Relaxed crystal structures

CuTeSeCl (P21/c), relaxed in r2SCAN+rVV10:
{"group": "P2_1/c", "cell": {"a": 7.947, "b": 4.835, "c": 11.715, "beta": 117.27}, "sites": [["Cu", "4e", 0.1778, 0.1485, 0.2469], ["Te", "4e", 0.275, -0.0058, 0.6352], ["Se", "4e", 0.4183, 0.6925, 0.848], ["Cl", "4e", 0.0844, 0.124, 0.8815]]}

NaCu5Br12 (P-1), relaxed in r2SCAN+rVV10:
{"group": "P-1", "cell": {"a": 6.406, "b": 6.395, "c": 12.325, "alpha": 85.02, "beta": 80.67, "gamma": 68.33}, "sites": [["Na", "1a", 0, 0, 0], ["Cu", "1f", 0.5, 0, 0.5], ["Cu", "2i", 0.1687, 0.6651, 0.503], ["Cu", "2i", 0.3331, 0.3321, -0.0003], ["Br", "2i", 0.0989, 0.3322, 0.87], ["Br", "2i", 0.1521, 0.3926, 0.3822], ["Br", "2i", 0.1849, 0.9395, 0.6217], ["Br", "2i", 0.2865, 0.0528, 0.1294], ["Br", "2i", 0.4213, 0.6192, 0.8855], ["Br", "2i", 0.4795, 0.7247, 0.3823]]}

Cu2FeSn3S8 (R-3m), relaxed in r2SCAN+rVV10:
{"group": "R-3m", "cell": {"a": 7.237, "c": 17.642}, "sites": [["Cu", "6c", 0, 0, 0.3818], ["Fe", "3a", 0, 0, 0], ["Sn", "9d", 0.5, 0, 0.5], ["S", "6c", 0, 0, 0.2522], ["S", "18h", 0.1527, 0.8473, 0.0772]]}

CuTe2I (P21/c), relaxed in r2SCAN+rVV10:
{"group": "P2_1/c", "cell": {"a": 8.658, "b": 5.036, "c": 12.864, "beta": 116.01}, "sites": [["Cu", "4e", 0.1907, 0.1467, 0.2509], ["Te", "4e", 0.2816, 0.0057, 0.646], ["Te", "4e", 0.4195, 0.7015, 0.8535], ["I", "4e", 0.093, 0.1028, 0.8894]]}

LiCuCl4 (P21/c), relaxed in r2SCAN+rVV10:
{"group": "P2_1/c", "cell": {"a": 6.019, "b": 3.691, "c": 12.3, "beta": 117.04}, "sites": [["Li", "2a", 0, 0, 0], ["Cu", "2d", 0.5, 0, 0.5], ["Cl", "4e", 0.2114, 0.1448, 0.8691], ["Cl", "4e", 0.3084, 0.4989, 0.1132]]}
